Relaxed structures: P-3m1 Sc2C(0001) on C2/m Y2Si2O7(110)

11 cells of Sc2C(0001) on 4 of Y2Si2O7(110), with [1-100] along [1-10]; the film is strained by +2.9% and −2.2% in the plane and +0.3% along its normal. The learned potential PET-MAD placed the film on the substrate, for up to three pairs of terminations. DFT then relaxed up to 6 Å on each side of the interface, with the rest of the substrate held and the rest of the film rigid, and the same atoms of each slab alone.

The interface (33 C, 112 O, 66 Sc, 32 Si and 32 Y atoms), relaxed in r2SCAN+rVV10:
275
Lattice="-0.6992 5.6056 0 -18.8709 0 0 0 0 50.4" pbc="T T F"
O -14.545 2.728 7.337
O -9.827 2.728 7.337
O -5.109 2.728 7.337
O -0.392 2.728 7.337
O -16.033 0.401 7.598
O -11.315 0.401 7.598
O -6.598 0.401 7.598
O -1.88 0.401 7.598
Y -17.734 4.125 7.949
Y -13.017 4.125 7.949
Y -8.299 4.125 7.949
Y -3.581 4.125 7.949
Si -15.37 1.703 8.281
Si -10.653 1.703 8.281
Si -5.935 1.703 8.281
Si -1.217 1.703 8.281
O -16.503 2.684 9.009
O -11.786 2.684 9.009
O -7.068 2.684 9.009
O -2.35 2.684 9.009
O -14.418 1.182 9.539
O -9.701 1.182 9.539
O -4.983 1.182 9.539
O -0.265 1.182 9.539
O -18.429 4.527 9.951
O -13.711 4.527 9.951
O -8.994 4.527 9.951
O -4.276 4.527 9.951
Si -18.608 0.114 10.658
Si -13.89 0.114 10.658
Si -9.172 0.114 10.658
Si -4.455 0.114 10.658
Y -16.979 3.091 11.152
Y -12.261 3.091 11.152
Y -7.544 3.091 11.152
Y -2.826 3.091 11.152
O -15.829 5.031 11.45
O -11.111 5.031 11.45
O -6.394 5.031 11.45
O -1.676 5.031 11.45
O -17.692 1.02 11.658
O -12.974 1.02 11.658
O -8.256 1.02 11.658
O -3.539 1.02 11.658
O -15.531 2.363 12.802
O -10.813 2.363 12.802
O -6.095 2.363 12.802
O -1.378 2.363 12.802
O -18.125 4.017 12.832
O -13.407 4.017 12.832
O -8.689 4.017 12.832
O -3.971 4.017 12.832
Y -16.251 0.287 13.23
Y -11.533 0.287 13.23
Y -6.815 0.287 13.23
Y -2.098 0.287 13.23
Si -14.607 3.362 13.703
Si -9.889 3.362 13.703
Si -5.171 3.362 13.703
Si -0.453 3.362 13.703
O -15.531 4.506 14.411
O -10.813 4.506 14.411
O -6.095 4.506 14.411
O -1.378 4.506 14.411
O -18.61 2.48 14.878
O -13.892 2.48 14.878
O -9.174 2.48 14.878
O -4.457 2.48 14.878
O -16.971 0.454 15.344
O -12.253 0.454 15.344
O -7.535 0.454 15.344
O -2.818 0.454 15.344
Si -17.895 1.598 16.052
Si -13.177 1.598 16.052
Si -8.46 1.598 16.052
Si -3.742 1.598 16.052
Y -16.251 4.674 16.525
Y -11.533 4.674 16.525
Y -6.815 4.674 16.525
Y -2.098 4.674 16.525
O -14.377 0.944 16.924
O -9.659 0.944 16.924
O -4.942 0.944 16.924
O -0.224 0.944 16.924
O -16.971 2.597 16.953
O -12.253 2.597 16.953
O -7.535 2.597 16.953
O -2.818 2.597 16.953
O -14.832 3.926 18.186
O -10.114 3.926 18.186
O -5.396 3.926 18.186
O -0.678 3.926 18.186
O -17.425 5.58 18.215
O -12.708 5.58 18.215
O -7.99 5.58 18.215
O -3.272 5.58 18.215
Y -15.552 1.849 18.614
Y -10.834 1.849 18.614
Y -6.116 1.849 18.614
Y -1.398 1.849 18.614
Si -18.625 4.925 19.086
Si -13.907 4.925 19.086
Si -9.19 4.925 19.086
Si -4.472 4.925 19.086
O -18.85 0.463 19.795
O -14.132 0.463 19.795
O -9.415 0.463 19.795
O -4.697 0.463 19.795
O -17.91 4.043 20.261
O -13.193 4.043 20.261
O -8.475 4.043 20.261
O -3.757 4.043 20.261
O -16.272 2.017 20.727
O -11.554 2.017 20.727
O -6.836 2.017 20.727
O -2.119 2.017 20.727
Si -17.196 3.161 21.436
Si -12.478 3.161 21.436
Si -7.76 3.161 21.436
Si -3.043 3.161 21.436
Y -14.852 0.631 21.909
Y -10.135 0.631 21.909
Y -5.417 0.631 21.909
Y -0.699 0.631 21.909
O -18.395 2.506 22.307
O -13.678 2.506 22.307
O -8.96 2.506 22.307
O -4.242 2.506 22.307
O -16.272 4.16 22.337
O -11.554 4.16 22.337
O -6.836 4.16 22.337
O -2.119 4.16 22.337
O -18.792 5.442 23.313
O -6.591 1.565 23.534
O -1.848 1.538 23.628
O -14.098 5.479 23.622
O -4.635 5.469 23.576
O -11.219 1.434 23.716
O -9.361 5.497 23.701
O -15.94 1.349 23.792
Y -14.887 3.417 24.026
Y -5.444 3.442 23.986
Y -0.628 3.426 23.967
Y -10.198 3.461 24.031
Si -17.261 0.655 24.441
Si -12.504 0.897 24.532
Si -3.066 0.9 24.479
Si -7.743 0.979 24.503
O -18.187 1.784 25.138
O -4.082 2.012 25.103
O -13.374 2.166 25.067
O -8.668 2.199 25.084
O -17.615 4.941 25.445
O -2.324 0.165 25.784
O -6.887 0.404 25.787
O -1.721 3.474 25.91
O -12.141 0.133 25.96
O -6.081 3.87 26.11
O -15.625 3.348 26.168
O -10.909 3.932 26.189
Si -16.884 4.213 26.772
Si -2.449 4.603 26.832
Y -14.468 1.523 26.908
Si -6.983 4.972 26.923
Y -0.61 1.822 26.99
Si -11.761 5.058 27.059
Y -4.762 2.225 27.174
Y -9.307 2.547 27.169
O -17.86 3.258 27.643
O -10.027 0.543 27.703
O -8.246 4.378 27.721
O -1.288 5.36 27.674
O -16.328 5.45 27.68
O -3.614 4.023 27.792
O -5.395 0.226 28.012
O -12.68 4.584 28.335
Sc -4.565 4.85 29.699
Sc -15.886 0.286 29.827
Sc -18.005 2.862 29.816
Sc -7.935 4.111 29.831
Sc -1.215 5.418 29.837
Sc -12.546 0.663 29.86
Sc -9.294 1.12 29.912
Sc -6.018 1.585 29.907
Sc -2.506 2.323 29.905
Sc -14.482 3.277 29.853
Sc -11.372 3.73 29.921
C -16.182 2.169 30.944
C -18.227 4.731 30.912
C -4.099 1.07 30.988
C -6.105 3.583 30.982
C -2.748 4.216 30.974
C -14.838 5.168 30.986
C -7.481 0.45 31.058
C -0.713 1.657 31.08
C -12.824 2.583 31.107
C -9.496 3.028 31.092
C -11.516 5.604 31.109
Sc -17.759 0.974 32.246
Sc -4.351 2.946 32.224
Sc -16.426 4.004 32.238
Sc -2.309 0.427 32.273
Sc -14.407 1.424 32.298
Sc -7.693 2.36 32.318
Sc -0.94 3.532 32.274
Sc -9.716 4.885 32.334
Sc -6.354 5.408 32.275
Sc -11.036 1.881 32.356
Sc -13.084 4.463 32.363
Sc -7.486 0.496 35.291
Sc -4.119 1.006 35.291
Sc -0.751 1.515 35.291
Sc -16.255 2.025 35.291
Sc -12.887 2.534 35.291
Sc -9.52 3.044 35.291
Sc -6.152 3.554 35.291
Sc -2.784 4.063 35.291
Sc -18.288 4.573 35.291
Sc -14.92 5.082 35.291
Sc -11.553 5.592 35.291
C -2.32 0.329 36.525
C -17.823 0.839 36.525
C -14.456 1.349 36.525
C -11.088 1.858 36.525
C -7.721 2.368 36.525
C -4.353 2.877 36.525
C -0.986 3.387 36.525
C -16.489 3.897 36.525
C -13.121 4.406 36.525
C -9.754 4.916 36.525
C -6.386 5.425 36.525
Sc -16.025 0.162 37.759
Sc -12.657 0.671 37.759
Sc -9.29 1.181 37.759
Sc -5.922 1.691 37.759
Sc -2.555 2.2 37.759
Sc -18.058 2.71 37.759
Sc -14.691 3.22 37.759
Sc -11.323 3.729 37.759
Sc -7.956 4.239 37.759
Sc -4.588 4.748 37.759
Sc -1.221 5.258 37.759
Sc -17.809 0.461 40.706
Sc -14.441 0.97 40.706
Sc -11.074 1.48 40.706
Sc -7.707 1.989 40.706
Sc -4.339 2.499 40.706
Sc -0.972 3.008 40.706
Sc -16.475 3.518 40.706
Sc -13.107 4.028 40.706
Sc -9.74 4.537 40.706
Sc -6.372 5.047 40.706
Sc -3.005 5.556 40.706
C -12.645 0.292 41.975
C -9.278 0.802 41.975
C -5.91 1.312 41.975
C -2.543 1.821 41.975
C -18.046 2.331 41.975
C -14.679 2.841 41.975
C -11.311 3.35 41.975
C -7.944 3.86 41.975
C -4.576 4.369 41.975
C -1.208 4.879 41.975
C -16.712 5.388 41.975
Sc -7.477 0.132 43.137
Sc -4.11 0.642 43.137
Sc -0.742 1.151 43.137
Sc -16.246 1.661 43.137
Sc -12.878 2.171 43.137
Sc -9.511 2.68 43.137
Sc -6.143 3.19 43.137
Sc -2.776 3.699 43.137
Sc -18.279 4.209 43.137
Sc -14.912 4.719 43.137
Sc -11.544 5.228 43.137

The strained slab of P-3m1 Sc2C(0001) alone (33 C and 66 Sc atoms), relaxed in r2SCAN+rVV10:
99
Lattice="-0.6992 5.6056 0 -18.8709 0 0 0 0 26.88" pbc="T T F"
Sc -15.888 0.073 6.809
Sc -12.521 0.583 6.809
Sc -9.153 1.093 6.809
Sc -5.786 1.602 6.809
Sc -2.419 2.112 6.809
Sc -17.922 2.622 6.809
Sc -14.554 3.131 6.809
Sc -11.187 3.641 6.809
Sc -7.819 4.15 6.809
Sc -4.452 4.66 6.809
Sc -1.084 5.17 6.809
C -7.349 0.428 7.894
C -3.982 0.938 7.894
C -0.614 1.448 7.894
C -16.117 1.957 7.894
C -12.75 2.467 7.894
C -9.382 2.977 7.894
C -6.015 3.486 7.894
C -2.647 3.996 7.894
C -18.151 4.505 7.894
C -14.783 5.015 7.894
C -11.416 5.525 7.894
Sc -2.187 0.251 9.228
Sc -17.69 0.761 9.228
Sc -14.322 1.271 9.228
Sc -10.955 1.78 9.228
Sc -7.587 2.29 9.228
Sc -4.22 2.799 9.228
Sc -0.852 3.309 9.228
Sc -16.356 3.818 9.228
Sc -12.988 4.328 9.228
Sc -9.621 4.838 9.228
Sc -6.253 5.347 9.228
Sc -7.373 0.253 12.203
Sc -4.005 0.763 12.203
Sc -0.638 1.272 12.203
Sc -16.141 1.782 12.203
Sc -12.774 2.292 12.203
Sc -9.406 2.801 12.203
Sc -6.039 3.311 12.203
Sc -2.671 3.82 12.203
Sc -18.175 4.33 12.203
Sc -14.807 4.84 12.203
Sc -11.44 5.349 12.203
C -2.206 0.086 13.437
C -17.71 0.596 13.437
C -14.342 1.106 13.437
C -10.975 1.615 13.437
C -7.607 2.125 13.437
C -4.24 2.635 13.437
C -0.872 3.144 13.437
C -16.376 3.654 13.437
C -13.008 4.163 13.437
C -9.641 4.673 13.437
C -6.273 5.183 13.437
Sc -12.544 0.429 14.67
Sc -9.177 0.938 14.67
Sc -5.809 1.448 14.67
Sc -2.442 1.957 14.67
Sc -17.945 2.467 14.67
Sc -14.578 2.977 14.67
Sc -11.21 3.486 14.67
Sc -7.843 3.996 14.67
Sc -4.475 4.505 14.67
Sc -1.107 5.015 14.67
Sc -16.611 5.525 14.67
Sc -17.696 0.218 17.618
Sc -14.328 0.727 17.618
Sc -10.961 1.237 17.618
Sc -7.593 1.746 17.618
Sc -4.226 2.256 17.618
Sc -0.858 2.766 17.618
Sc -16.362 3.275 17.618
Sc -12.994 3.785 17.618
Sc -9.627 4.294 17.618
Sc -6.259 4.804 17.618
Sc -2.892 5.314 17.618
C -12.532 0.05 18.886
C -9.164 0.559 18.886
C -5.797 1.069 18.886
C -2.429 1.578 18.886
C -17.933 2.088 18.886
C -14.565 2.598 18.886
C -11.198 3.107 18.886
C -7.83 3.617 18.886
C -4.463 4.126 18.886
C -1.095 4.636 18.886
C -16.599 5.146 18.886
Sc -3.997 0.399 20.048
Sc -0.629 0.908 20.048
Sc -16.133 1.418 20.048
Sc -12.765 1.928 20.048
Sc -9.398 2.437 20.048
Sc -6.03 2.947 20.048
Sc -2.663 3.456 20.048
Sc -18.166 3.966 20.048
Sc -14.798 4.476 20.048
Sc -11.431 4.985 20.048
Sc -8.063 5.495 20.048
